Relaxed point defects in FeNi4Rh2Mn (P4mm)

Each is one defect in a periodic cell, named by the atoms that it adds and removes. Nearby atoms may have rearranged, and its site needn't be the most stable one. Unless it was free, the lattice is the bulk crystal's, which may come from another functional.

One Fe vacancy (Fe7Mn8Ni32Rh16, net moment 80.6 μB), relaxed in r2SCAN:
63
Lattice="0 7.3485 -7.0985 7.3485 0 -7.0985 0 -7.3485 -7.0985" pbc="T T T"
Ni 5.523 -1.826 -17.616
Mn 3.68 0 -17.598
Ni 5.523 1.826 -17.616
Ni 5.507 -3.66 -15.893
Ni 3.689 -1.841 -15.893
Ni 5.524 0 -15.886
Ni 3.689 1.841 -15.893
Ni 5.507 3.66 -15.893
Ni 1.816 0 -15.841
Ni 5.513 -1.835 -14.238
Fe 3.678 0 -14.234
Ni 5.513 1.835 -14.238
Rh 1.8 0 -12.485
Rh 3.675 -5.52 -12.401
Rh 1.829 -3.674 -12.401
Rh 5.52 -3.675 -12.401
Rh 3.674 -1.829 -12.401
Rh 5.515 0 -12.401
Rh 3.674 1.829 -12.401
Rh 1.829 3.674 -12.401
Rh 5.52 3.675 -12.401
Rh 3.675 5.52 -12.401
Ni 1.829 -5.519 -10.485
Mn 0 -3.668 -10.499
Mn 3.674 -3.674 -10.513
Ni 1.826 -1.826 -10.518
Ni 5.519 -1.829 -10.485
Mn 0 0 -10.525
Mn 3.668 0 -10.499
Ni 1.826 1.826 -10.518
Ni 5.519 1.829 -10.485
Mn 0 3.668 -10.499
Mn 3.674 3.674 -10.513
Ni 1.829 5.519 -10.485
Ni 1.841 -3.66 -8.795
Ni 0 -1.825 -8.788
Ni 3.66 -1.841 -8.795
Ni 1.825 0 -8.788
Ni 0 1.825 -8.788
Ni 3.66 1.841 -8.795
Ni 1.841 3.66 -8.795
Ni 0 -5.533 -8.743
Ni 5.533 0 -8.743
Ni 0 5.533 -8.743
Ni 1.864 -5.485 -7.156
Ni 5.485 -1.864 -7.156
Ni 5.485 1.864 -7.156
Ni 1.864 5.485 -7.156
Fe 0 -3.67 -7.135
Fe 3.674 -3.674 -7.117
Ni 1.835 -1.835 -7.139
Fe 0 0 -7.124
Fe 3.67 0 -7.135
Ni 1.835 1.835 -7.139
Fe 0 3.67 -7.135
Fe 3.674 3.674 -7.117
Rh 0 -5.549 -5.387
Rh 5.549 0 -5.387
Rh 0 5.549 -5.387
Rh 0 -1.834 -5.302
Rh 1.834 0 -5.302
Rh 0 1.834 -5.302
Mn 0 0 -3.388
